Relaxed structures from a DFT study of one HF molecule in hydrogenated amorphous silicon carbonitride (SiCN:H) with 39% H (modelled as Si36N22C28H54)

They can include metastable forms, forms that only their symmetry keeps from distorting, and reference structures, such as a clean host or a free molecule. Many lattices were held, and may come from another functional. Learned potentials proposed many of the starting structures, and made any amorphous part.

A cell of the film with one added HF (28 C, 1 F, 55 H, 22 N and 36 Si atoms), relaxed in r2SCAN+rVV10:
142
Lattice="11.5693 0.2679 -0.4327 0.2692 11.4984 0.0281 -0.4302 0.0328 11.6362" pbc="T T T"
C 7.865 11.105 0.103
Si 8.808 1.022 0.305
H 8.259 3.436 0.281
C 5.365 6.903 0.316
N 4.952 3.017 0.39
H 0.394 3.493 0.564
H 0.464 5.396 0.556
H 11.411 8.487 0.704
H 3.549 9.779 0.695
C 0.177 2.448 0.774
Si 3.404 3.7 0.942
C 8.004 2.629 0.987
H 11.01 2.74 1.143
Si 3.665 6.812 1.064
H 6.138 6.839 1.089
C 0.723 8.871 1.113
H 4.777 10.845 1.06
C 5.041 0.281 1.227
Si 1.754 1.533 1.183
Si 0.336 10.701 1.183
C 10.158 0.323 1.546
Si 6.264 3.105 1.556
Si 6.97 11.054 1.802
N 1.773 11.443 1.837
H 10.702 1.216 1.885
H 8.573 2.877 1.902
H 6.415 4.535 1.946
C 3.355 5.22 1.971
C 2.893 2.426 2.266
H 4.046 8.944 2.287
H 11.548 6.886 2.405
C 3.459 8.037 2.475
Si 4.3 1.262 2.598
H 4.273 5.069 2.569
Si 1.641 8.453 2.694
N 6.274 9.796 2.836
N 7.776 0.386 2.954
N 5.706 2.228 2.972
H 6.9 9.041 3.123
Si 9.672 11.284 3.221
H 9.618 9.796 3.286
Si 2.079 5.467 3.392
C 0.899 6.895 3.364
Si 2.104 11.326 3.515
H 5.604 6.704 3.637
N 1.457 9.768 3.818
Si 2.069 2.647 3.899
N 1.123 4.101 3.899
C 3.909 11.577 3.928
Si 6.86 1.441 3.993
Si 4.308 7.341 4.005
N 1.024 1.255 4.132
H 7.345 3.617 4.225
Si 5.337 10.379 4.234
H 0.629 7.026 4.422
N 7.704 2.767 4.66
H 10.755 5.72 4.672
N 3.298 5.928 4.673
H 5.41 4.382 4.834
H 1.26 9.462 4.762
N 10.515 11.735 4.786
Si 11.357 1.582 4.894
N 10.478 3.083 4.897
C 5.899 0.374 5.162
Si -0.038 4.213 5.245
C 4.755 8.79 5.157
H 9.55 8.649 5.257
C 3.213 2.754 5.428
Si 4.147 1.048 5.461
Si 4.082 4.475 5.478
H 8.573 5.594 5.531
H 2.584 6.45 5.687
Si 8.943 3.133 5.786
H 3.876 9.064 5.76
H 5.524 8.443 5.865
H 8.339 9.752 5.936
H 6.5 0.213 6.064
C 9.337 9.323 6.093
H 1.507 10.235 6.239
Si 10.65 10.643 6.231
H 0.829 8.579 6.308
C 8.655 4.883 6.361
F 2.019 6.847 6.542
N 0.92 4.198 6.681
N 0.723 1.45 6.793
C 0.791 9.579 6.756
Si 1.89 2.783 6.873
H 7.714 4.92 6.924
H 1.364 5.099 6.881
N 3.799 0.285 6.955
H 9.456 5.233 7.023
H 9.31 8.719 7.006
H 4.489 10.854 7.025
N 4.178 4.927 7.134
N 8.516 2.113 7.18
H 7.56 2.466 7.332
H 3.848 5.851 7.399
H 5.49 2.878 7.938
C 10.618 11.517 7.919
H 7.178 11.012 7.961
H 2.91 8.702 8.319
Si 0.32 0.851 8.352
Si 8.8 0.936 8.422
Si 4.332 3.724 8.365
Si 1.671 9.522 8.397
Si 3.282 0.79 8.502
C 2.809 2.63 8.482
H 11.297 5.021 8.724
H 0.765 6.127 8.708
N 7.745 11.343 8.738
C 2.039 11.285 8.899
H 10.865 6.683 9.198
H 9.272 8.624 9.18
H 5.568 1.123 9.325
Si 10.904 10.363 9.434
N 0.179 2.182 9.531
C 0.127 5.714 9.496
H 4.663 4.386 9.641
N 0.62 8.899 9.671
C 4.661 0.712 9.774
H 6.654 9.284 9.86
C 9.402 9.374 9.976
H 5.158 11.151 9.996
Si 1.778 2.702 10.054
H 8.508 2.673 10.091
Si 7.771 10.239 10.115
C 8.986 1.685 10.179
Si 10.789 1.844 10.442
H 3.575 9.473 10.642
Si 1.899 11.274 10.723
H 9.664 8.81 10.876
N 2 4.08 11.123
Si 1.046 5.537 11.09
C 0.037 11.298 11.09
H 6.34 0.189 11.234
H 5.09 6.116 11.241
Si 1.366 8.527 11.229
C 2.304 1.385 11.262
C 2.752 9.736 11.316
Si 4.14 1.401 11.437
N 2 6.934 11.446
H 5.073 7.88 11.416

A cell of the film with one added HF (28 C, 1 F, 55 H, 22 N and 36 Si atoms), relaxed in r2SCAN+rVV10:
142
Lattice="11.5693 0.2679 -0.4327 0.2692 11.4984 0.0281 -0.4302 0.0328 11.6362" pbc="T T T"
C 7.867 11.1 0.095
Si 8.811 1.016 0.296
H 8.266 3.43 0.269
N 4.954 3.019 0.384
C 5.399 6.926 0.361
H 0.386 3.491 0.56
H 0.566 5.444 0.708
H 11.414 8.481 0.694
H 3.571 9.769 0.672
C 0.176 2.445 0.765
Si 3.411 3.704 0.94
C 8.01 2.624 0.976
H 11.012 2.728 1.136
Si 3.693 6.822 1.09
C 0.734 8.854 1.102
H 4.778 10.85 1.054
C 5.044 0.285 1.218
Si 1.761 1.538 1.171
H 6.143 6.884 1.164
Si 0.347 10.695 1.173
C 10.163 0.312 1.534
Si 6.271 3.107 1.548
Si 6.97 11.052 1.797
N 1.78 11.446 1.822
H 10.711 1.204 1.872
H 8.577 2.874 1.892
H 6.425 4.537 1.933
C 3.348 5.227 1.956
C 2.895 2.432 2.258
H 4.048 8.947 2.304
H 11.544 6.89 2.436
C 3.454 8.043 2.489
Si 4.302 1.268 2.59
H 4.265 5.078 2.555
Si 1.642 8.455 2.7
N 6.265 9.802 2.833
N 7.78 0.385 2.947
N 5.711 2.23 2.963
H 6.863 9.018 3.103
Si 9.676 11.284 3.211
H 9.629 9.796 3.285
Si 2.104 5.49 3.431
C 0.899 6.906 3.381
Si 2.103 11.341 3.505
H 5.613 6.76 3.663
N 1.438 9.787 3.799
Si 2.074 2.662 3.895
N 1.127 4.115 3.899
C 3.907 11.588 3.92
Si 6.865 1.444 3.984
Si 4.282 7.325 4.047
N 1.022 1.268 4.118
Si 5.329 10.384 4.233
H 7.289 3.62 4.275
H 0.641 7.044 4.441
N 7.717 2.769 4.64
H 10.762 5.733 4.682
N 3.322 5.919 4.651
H 1.123 9.512 4.717
N 10.523 11.741 4.776
Si 11.362 1.594 4.886
N 10.489 3.1 4.907
H 5.423 4.387 4.864
C 5.897 0.382 5.154
Si -0.026 4.226 5.243
H 9.517 8.659 5.249
C 4.729 8.81 5.165
C 3.216 2.772 5.42
Si 4.147 1.064 5.452
Si 4.077 4.526 5.474
H 8.565 5.602 5.523
Si 8.944 3.142 5.778
H 3.846 9.108 5.751
H 5.484 8.47 5.891
H 8.323 9.784 5.917
H 6.494 0.22 6.058
C 9.313 9.341 6.08
H 1.51 10.157 6.205
Si 10.641 10.646 6.216
H 0.782 8.533 6.304
C 8.641 4.89 6.352
N 0.94 4.224 6.686
C 0.775 9.541 6.743
N 0.727 1.461 6.785
H 1.494 5.074 6.813
N 3.786 0.281 6.936
Si 1.905 2.786 6.862
H 7.693 4.923 6.904
H 9.432 5.24 7.024
H 9.271 8.745 6.998
H 4.455 10.841 6.991
N 4.178 4.906 7.143
N 8.521 2.116 7.172
H 7.557 2.455 7.313
H 4.03 5.848 7.494
H 5.446 2.762 7.764
C 10.625 11.517 7.905
H 7.163 11.027 7.957
H 2.901 8.713 8.249
Si 0.324 0.858 8.34
Si 4.378 3.66 8.315
Si 8.802 0.935 8.41
Si 1.67 9.529 8.38
Si 3.286 0.784 8.487
C 2.816 2.621 8.472
N 7.75 11.341 8.725
H 0.597 5.987 8.771
C 2.038 11.283 8.884
H 11.091 4.994 8.959
H 9.271 8.624 9.169
H 5.569 1.124 9.311
F 3.507 6.607 9.274
H 10.794 6.711 9.349
Si 10.907 10.362 9.421
N 0.184 2.181 9.524
H 4.856 4.199 9.601
C -0.002 5.683 9.634
N 0.626 8.892 9.656
C 4.664 0.71 9.763
H 6.659 9.28 9.847
Si 1.787 2.704 10.04
C 9.406 9.375 9.963
H 5.167 11.151 9.988
H 8.513 2.665 10.081
H 2.97 6.764 10.093
Si 7.772 10.239 10.103
C 8.992 1.677 10.169
Si 10.794 1.839 10.432
H 3.575 9.466 10.612
Si 1.907 11.276 10.71
H 9.667 8.812 10.865
N 1.996 4.077 11.121
C 0.045 11.291 11.079
C 2.309 1.386 11.249
Si 1.038 5.521 11.153
Si 1.369 8.538 11.217
H 5.156 6.134 11.301
C 2.762 9.734 11.297
H 6.61 11.683 11.256
Si 4.146 1.405 11.426
N 2.058 6.934 11.381
H 5.112 7.896 11.45

A cell of the film with one added HF (28 C, 1 F, 55 H, 22 N and 36 Si atoms), relaxed in r2SCAN+rVV10:
142
Lattice="11.5693 0.2679 -0.4327 0.2692 11.4984 0.0281 -0.4302 0.0328 11.6362" pbc="T T T"
H 5.521 7.895 -0.172
C 7.882 11.108 0.097
Si 8.824 1.027 0.303
H 8.271 3.437 0.286
N 4.96 3.016 0.39
C 5.375 6.946 0.357
H 0.408 3.491 0.558
H 0.482 5.391 0.577
H 11.391 8.498 0.703
H 3.545 9.783 0.702
C 0.19 2.448 0.77
Si 3.413 3.707 0.944
C 8.014 2.627 0.988
H 4.793 10.843 1.043
H 11.023 2.744 1.139
Si 3.661 6.824 1.079
H 6.142 6.863 1.137
C 0.714 8.869 1.118
C 5.059 0.278 1.22
Si 1.767 1.534 1.183
Si 0.345 10.704 1.188
C 10.169 0.335 1.549
Si 6.273 3.108 1.556
Si 6.999 11.067 1.795
N 1.787 11.443 1.836
H 10.713 1.228 1.886
H 8.579 2.876 1.905
H 6.42 4.536 1.946
C 3.35 5.228 1.963
C 2.907 2.426 2.267
H 3.927 9.002 2.331
H 11.522 6.87 2.423
H 5.832 9.063 2.359
C 3.431 8.04 2.502
Si 4.31 1.256 2.596
H 4.265 5.08 2.565
Si 1.608 8.443 2.71
N 6.372 9.768 2.871
N 7.781 0.357 2.966
N 5.719 2.218 2.969
Si 9.695 11.268 3.222
H 7.475 8.625 3.306
H 9.673 9.79 3.281
Si 2.091 5.482 3.427
C 0.873 6.886 3.376
F 8.044 7.839 3.454
Si 2.108 11.329 3.517
H 5.585 6.739 3.642
N 1.438 9.778 3.815
Si 2.082 2.654 3.903
N 1.13 4.101 3.902
C 3.918 11.573 3.932
Si 6.874 1.436 3.988
Si 4.271 7.309 4.047
N 1.036 1.259 4.135
H 7.325 3.61 4.256
Si 5.356 10.371 4.256
H 0.601 7.017 4.434
N 7.723 2.757 4.649
H 10.759 5.718 4.682
N 3.303 5.914 4.656
H 1.108 9.513 4.73
N 10.536 11.729 4.791
Si 11.371 1.581 4.899
N 10.495 3.082 4.912
H 5.428 4.42 4.942
C 5.916 0.359 5.152
Si -0.028 4.213 5.242
H 9.455 8.693 5.215
C 4.748 8.792 5.164
C 3.227 2.766 5.436
Si 4.16 1.054 5.46
Si 4.053 4.531 5.492
H 8.552 5.593 5.506
Si 8.952 3.137 5.783
H 3.885 9.095 5.775
H 5.532 8.441 5.855
H 6.524 0.192 6.049
C 9.345 9.315 6.109
H 8.338 9.747 6.077
H 1.541 10.13 6.224
Si 10.658 10.627 6.229
C 8.648 4.889 6.341
H 0.795 8.515 6.321
N 0.94 4.205 6.682
N 0.74 1.444 6.796
H 1.49 5.056 6.814
C 0.799 9.522 6.762
Si 1.906 2.775 6.871
H 7.707 4.916 6.906
N 3.828 0.286 6.957
H 9.443 5.251 7.002
H 9.402 8.656 6.983
H 4.54 10.867 7.028
N 8.533 2.119 7.184
N 4.078 4.934 7.171
H 7.585 2.485 7.352
H 4.193 5.908 7.433
C 10.635 11.508 7.915
H 5.504 2.895 7.974
H 7.198 11.009 7.955
H 2.892 8.648 8.317
Si 0.334 0.842 8.351
Si 8.815 0.935 8.417
Si 4.324 3.726 8.381
Si 1.671 9.506 8.41
Si 3.298 0.781 8.502
C 2.819 2.616 8.484
H 0.753 6.074 8.714
N 7.756 11.347 8.734
H 11.257 5.013 8.774
C 2.055 11.266 8.894
H 10.874 6.699 9.216
H 9.272 8.633 9.16
H 5.58 1.114 9.322
Si 10.908 10.36 9.438
N 0.192 2.172 9.528
C 0.113 5.704 9.521
H 4.654 4.402 9.652
N 0.621 8.891 9.679
C 4.673 0.706 9.775
H 6.656 9.292 9.858
C 9.405 9.37 9.968
H 5.17 11.146 10.005
Si 1.788 2.697 10.054
H 8.523 2.672 10.085
Si 7.781 10.242 10.11
C 9 1.684 10.176
Si 10.801 1.841 10.441
H 3.576 9.459 10.653
Si 1.907 11.269 10.723
H 9.66 8.793 10.862
N 2.008 4.076 11.119
Si 1.054 5.533 11.105
C 0.046 11.294 11.09
H 6.357 0.196 11.231
Si 1.362 8.522 11.242
C 2.314 1.379 11.258
H 5.114 6.171 11.271
C 2.752 9.73 11.323
Si 4.15 1.403 11.433
N 2.007 6.935 11.446

A cell of the film with one added HF (28 C, 1 F, 55 H, 22 N and 36 Si atoms), relaxed in r2SCAN+rVV10:
142
Lattice="11.5693 0.2679 -0.4327 0.2692 11.4984 0.0281 -0.4302 0.0328 11.6362" pbc="T T T"
C 7.869 11.103 0.106
Si 8.809 1.02 0.302
H 8.262 3.435 0.267
C 5.371 6.922 0.326
N 4.953 3.026 0.387
H 0.39 3.491 0.547
H 0.451 5.401 0.532
H 11.418 8.487 0.71
H 3.562 9.777 0.697
C 0.178 2.446 0.762
Si 3.406 3.711 0.939
C 8.007 2.631 0.977
H 11.014 2.738 1.133
Si 3.673 6.819 1.078
H 6.143 6.85 1.099
C 0.73 8.871 1.12
H 4.781 10.858 1.062
C 5.047 0.293 1.223
Si 1.759 1.538 1.175
Si 0.343 10.701 1.185
C 10.162 0.324 1.544
Si 6.269 3.116 1.55
Si 6.972 11.059 1.807
N 1.781 11.449 1.83
H 10.703 1.218 1.884
H 8.578 2.883 1.89
H 6.427 4.547 1.932
C 3.352 5.225 1.962
C 2.895 2.434 2.258
H 4.059 8.938 2.313
H 11.558 6.887 2.415
C 3.462 8.036 2.496
Si 4.305 1.277 2.594
H 4.27 5.073 2.558
Si 1.65 8.457 2.704
N 6.268 9.811 2.844
N 7.779 0.399 2.956
N 5.709 2.247 2.971
H 6.86 9.022 3.109
Si 9.671 11.283 3.215
H 9.61 9.795 3.276
Si 2.106 5.486 3.425
C 0.904 6.902 3.377
Si 2.111 11.339 3.509
H 5.618 6.753 3.681
N 1.453 9.786 3.812
C 3.643 0.101 3.897
Si 2.07 2.661 3.892
N 1.123 4.111 3.89
Si 6.863 1.458 3.993
N 1.029 1.264 4.126
Si 4.292 7.332 4.054
H 7.346 3.638 4.237
Si 5.331 10.388 4.243
H 0.627 7.035 4.433
N 7.708 2.784 4.66
H 10.743 5.713 4.654
N 3.324 5.908 4.66
H 1.155 9.508 4.734
N 10.532 11.716 4.781
Si 11.361 1.574 4.885
N 10.482 3.072 4.886
H 5.459 4.399 5.096
C 5.9 0.395 5.162
Si -0.048 4.205 5.214
H 9.537 8.636 5.249
C 4.723 8.82 5.172
C 3.204 2.782 5.431
Si 4.15 1.073 5.457
Si 4.045 4.535 5.51
H 8.602 5.598 5.587
H 3.829 9.125 5.737
Si 8.951 3.13 5.789
H 5.458 8.469 5.913
H 8.337 9.756 5.904
H 6.494 0.235 6.069
C 9.326 9.317 6.08
H 1.527 10.133 6.225
Si 10.65 10.622 6.225
H 0.792 8.512 6.317
C 8.709 4.869 6.398
N 0.902 4.197 6.67
N 0.72 1.442 6.79
H 1.378 5.08 6.846
C 0.79 9.518 6.762
N 3.798 0.298 6.946
Si 1.882 2.772 6.858
H 7.796 4.931 7
H 9.542 5.193 7.033
H 9.269 8.715 6.993
H 4.497 10.872 7.009
N 8.518 2.074 7.158
N 4.114 5.024 7.212
H 7.551 2.407 7.287
H 5.384 6.048 7.331
F 6.095 6.72 7.381
H 3.426 5.735 7.466
H 5.456 2.956 7.784
H 7.236 10.934 7.947
C 10.628 11.496 7.914
Si 0.322 0.837 8.348
H 2.886 8.645 8.308
Si 8.802 0.914 8.415
Si 4.313 3.718 8.371
Si 1.669 9.507 8.409
Si 3.287 0.791 8.494
C 2.797 2.634 8.472
H 0.82 6.151 8.711
N 7.749 11.323 8.736
C 2.05 11.27 8.892
H -0.216 4.763 9.113
H 10.893 6.685 9.156
H 9.265 8.614 9.182
H 5.572 1.16 9.307
Si 10.904 10.35 9.44
N 0.179 2.17 9.523
C 0.163 5.724 9.476
H 4.722 4.285 9.669
N 0.624 8.89 9.68
C 4.67 0.738 9.761
H 6.654 9.273 9.876
C 9.405 9.36 9.98
H 5.187 11.179 9.973
Si 1.773 2.7 10.052
H 8.511 2.661 10.076
Si 7.773 10.225 10.123
C 8.987 1.673 10.169
Si 10.788 1.834 10.436
H 3.581 9.467 10.643
Si 1.906 11.27 10.723
H 9.669 8.79 10.877
N 2.001 4.08 11.113
Si 1.056 5.543 11.089
C 0.042 11.291 11.087
H 5.099 6.144 11.241
Si 1.373 8.526 11.242
C 2.309 1.385 11.252
C 2.761 9.735 11.319
H 6.612 11.681 11.263
Si 4.147 1.411 11.432
N 2.009 6.936 11.45
H 5.081 7.904 11.434

A cell of the film with one added HF (28 C, 1 F, 55 H, 22 N and 36 Si atoms), relaxed in r2SCAN+rVV10:
142
Lattice="11.5693 0.2679 -0.4327 0.2692 11.4984 0.0281 -0.4302 0.0328 11.6362" pbc="T T T"
C 7.858 11.105 0.129
Si 8.801 1.02 0.33
H 8.249 3.435 0.294
N 4.942 3.015 0.41
C 5.354 6.923 0.355
H 0.384 3.486 0.581
H 0.454 5.389 0.587
H 11.394 8.488 0.733
H 3.544 9.771 0.723
C 0.169 2.442 0.793
C 7.997 2.63 1.004
Si 3.394 3.701 0.963
Si 3.652 6.811 1.101
H 6.132 6.872 1.124
C 0.71 8.868 1.142
H 4.771 10.845 1.091
Si 1.748 1.532 1.206
H 11.003 2.735 1.162
Si 0.331 10.699 1.211
C 5.034 0.282 1.252
C 10.152 0.323 1.57
Si 6.256 3.108 1.575
Si 6.962 11.056 1.83
H 10.695 1.216 1.911
H 8.566 2.884 1.917
N 1.77 11.442 1.86
H 6.407 4.54 1.957
C 3.335 5.218 1.985
C 2.885 2.427 2.289
H 4.034 8.94 2.336
H 11.527 6.885 2.433
C 3.438 8.037 2.516
Si 4.294 1.266 2.622
H 4.247 5.061 2.587
Si 1.619 8.452 2.728
N 6.28 9.801 2.868
N 7.773 0.395 2.978
N 5.699 2.236 2.995
H 6.943 9.081 3.172
Si 9.664 11.279 3.243
H 9.606 9.792 3.309
Si 2.078 5.48 3.443
C 0.875 6.895 3.393
Si 2.098 11.332 3.54
H 5.542 6.694 3.663
H 6.926 6.93 3.708
F 7.834 7.231 3.715
N 1.439 9.777 3.841
Si 2.064 2.656 3.925
N 1.113 4.105 3.926
Si 6.857 1.451 4.015
C 3.904 11.582 3.956
Si 4.229 7.329 4.072
N 1.02 1.26 4.157
H 7.335 3.63 4.262
Si 5.337 10.382 4.258
H 0.599 7.023 4.449
N 7.7 2.776 4.684
H 10.739 5.716 4.702
N 3.296 5.92 4.674
H 1.087 9.513 4.748
N 10.524 11.72 4.81
Si 11.354 1.576 4.92
N 10.477 3.078 4.935
H 5.412 4.428 4.975
C 5.896 0.383 5.186
C 4.762 8.786 5.188
Si -0.048 4.211 5.265
H 9.492 8.643 5.277
Si 4.146 1.061 5.486
C 3.206 2.771 5.46
Si 4.033 4.533 5.521
H 8.586 5.6 5.598
Si 8.937 3.13 5.817
H 3.914 9.075 5.827
H 5.558 8.433 5.863
H 8.321 9.763 5.976
H 6.496 0.226 6.089
C 9.315 9.32 6.118
H 1.52 10.12 6.246
H 0.775 8.505 6.347
Si 10.64 10.624 6.251
C 8.66 4.873 6.414
N 0.915 4.202 6.708
N 0.721 1.439 6.82
C 0.778 9.514 6.786
Si 1.884 2.772 6.895
H 1.46 5.054 6.85
N 3.803 0.286 6.978
H 7.717 4.902 6.975
H 9.29 8.716 7.032
H 9.458 5.202 7.089
H 4.536 10.877 7.051
N 8.506 2.087 7.193
N 4.052 4.938 7.198
H 7.54 2.42 7.331
H 4.162 5.912 7.465
C 10.618 11.499 7.94
H 5.479 2.896 7.986
H 7.206 10.968 7.974
H 2.874 8.644 8.334
Si 0.316 0.836 8.375
Si 8.795 0.921 8.443
Si 4.302 3.724 8.404
Si 1.653 9.502 8.434
Si 3.28 0.778 8.525
C 2.797 2.614 8.507
H 0.759 6.098 8.739
H 11.277 5.013 8.764
N 7.74 11.33 8.76
C 2.038 11.262 8.919
H 10.86 6.686 9.222
H 9.257 8.619 9.205
H 5.562 1.111 9.348
C 0.113 5.706 9.53
Si 10.893 10.352 9.465
N 0.171 2.167 9.551
H 4.638 4.395 9.676
N 0.607 8.885 9.704
C 4.655 0.703 9.8
H 6.645 9.278 9.89
C 9.392 9.364 10.005
H 5.151 11.143 10.028
Si 1.768 2.693 10.077
H 8.502 2.662 10.106
Si 7.763 10.234 10.146
C 8.98 1.674 10.198
Si 10.781 1.833 10.464
H 3.564 9.46 10.671
Si 1.894 11.265 10.749
H 9.653 8.795 10.902
N 1.987 4.072 11.141
Si 1.037 5.531 11.124
C 0.031 11.289 11.114
H 6.334 0.192 11.259
C 2.296 1.377 11.282
H 5.087 6.135 11.283
Si 1.354 8.519 11.265
C 2.743 9.727 11.345
Si 4.133 1.397 11.46
N 1.991 6.93 11.474
H 5.052 7.9 11.452

A cell of the film with one added HF (28 C, 1 F, 55 H, 22 N and 36 Si atoms), relaxed in r2SCAN+rVV10:
142
Lattice="11.5693 0.2679 -0.4327 0.2692 11.4984 0.0281 -0.4302 0.0328 11.6362" pbc="T T T"
C 7.87 11.108 0.1
H 8.262 3.441 0.238
Si 8.81 1.026 0.286
C 5.375 6.941 0.313
N 4.953 3.037 0.367
H 0.384 3.499 0.531
H 0.472 5.409 0.557
C 0.175 2.455 0.748
H 11.417 8.501 0.702
H 3.566 9.789 0.684
Si 3.405 3.724 0.921
C 8.008 2.642 0.953
H 11.012 2.747 1.12
Si 3.674 6.833 1.061
H 6.145 6.873 1.089
C 0.73 8.883 1.109
H 4.783 10.876 1.066
C 5.051 0.313 1.218
Si 1.76 1.552 1.164
Si 0.345 10.712 1.175
C 10.162 0.335 1.532
Si 6.271 3.133 1.525
Si 6.976 11.082 1.802
N 1.782 11.463 1.82
H 10.702 1.23 1.871
H 8.585 2.899 1.861
H 6.436 4.566 1.898
C 3.355 5.239 1.942
C 2.896 2.453 2.245
H 4.055 8.959 2.288
H 11.554 6.909 2.404
H 4.268 5.084 2.544
C 3.461 8.056 2.473
Si 4.311 1.304 2.583
Si 1.651 8.474 2.691
N 6.276 9.835 2.84
N 7.783 0.431 2.949
N 5.716 2.277 2.958
H 6.868 9.049 3.111
Si 9.671 11.3 3.207
H 9.594 9.812 3.264
Si 2.106 5.506 3.404
C 0.903 6.92 3.363
Si 2.119 11.357 3.497
H 5.618 6.798 3.651
N 1.465 9.802 3.802
C 3.65 0.131 3.886
Si 2.077 2.681 3.882
N 1.13 4.13 3.881
Si 6.867 1.492 3.988
Si 4.287 7.363 4.031
N 1.04 1.281 4.116
H 7.484 3.656 4.128
Si 5.332 10.42 4.23
H 0.632 7.046 4.421
H 10.736 5.714 4.634
N 3.328 5.939 4.627
N 7.71 2.822 4.67
H 1.174 9.522 4.726
N 10.543 11.722 4.768
Si 11.371 1.581 4.873
N 10.489 3.076 4.869
H 5.439 4.482 5.086
C 4.693 8.861 5.148
C 5.905 0.426 5.155
Si -0.04 4.216 5.209
H 9.542 8.642 5.226
C 3.211 2.804 5.426
Si 4.154 1.097 5.45
Si 3.995 4.574 5.526
H 3.781 9.175 5.678
Si 8.973 3.115 5.797
H 8.709 5.62 5.784
H 6.193 5.686 5.865
H 5.408 8.523 5.91
H 8.344 9.755 5.903
H 6.499 0.259 6.061
C 9.337 9.317 6.064
H 1.536 10.146 6.22
Si 10.659 10.625 6.21
F 6.356 6.514 6.299
H 0.809 8.52 6.3
C 8.837 4.82 6.52
N 0.902 4.211 6.665
C 0.8 9.523 6.749
N 0.723 1.447 6.78
H 1.44 5.063 6.828
N 3.792 0.309 6.93
Si 1.878 2.786 6.86
H 9.295 8.71 6.975
H 4.466 10.871 6.977
N 8.498 2.021 7.118
H 9.741 5.047 7.098
H 7.519 2.328 7.216
H 7.992 4.866 7.214
N 3.958 4.978 7.202
H 4.213 5.932 7.445
H 5.469 2.953 7.927
H 7.211 10.939 7.949
C 10.632 11.493 7.903
Si 0.325 0.838 8.337
H 2.894 8.654 8.301
Si 8.8 0.899 8.402
Si 4.28 3.751 8.378
Si 1.672 9.509 8.399
Si 3.287 0.793 8.485
C 2.794 2.625 8.469
H 11.29 5.021 8.746
H 0.767 6.105 8.704
N 7.749 11.307 8.73
C 2.05 11.272 8.882
H 10.866 6.697 9.184
H 9.271 8.619 9.174
H 5.573 1.141 9.302
Si 10.909 10.353 9.43
N 0.176 2.173 9.511
C 0.122 5.72 9.5
H 4.63 4.402 9.655
N 0.626 8.892 9.67
C 4.668 0.727 9.756
H 6.662 9.262 9.882
Si 1.77 2.705 10.04
C 9.411 9.361 9.976
H 5.172 11.168 9.979
H 8.502 2.656 10.051
Si 7.778 10.222 10.124
C 8.985 1.672 10.151
Si 10.786 1.838 10.422
H 3.58 9.478 10.63
Si 1.907 11.278 10.712
H 9.681 8.788 10.868
N 1.994 4.086 11.101
Si 1.052 5.551 11.089
C 0.043 11.298 11.076
C 2.308 1.393 11.242
H 5.106 6.161 11.231
Si 1.374 8.533 11.231
C 2.761 9.744 11.308
H 6.612 11.682 11.252
Si 4.146 1.419 11.419
N 2.01 6.945 11.435
H 5.082 7.924 11.422
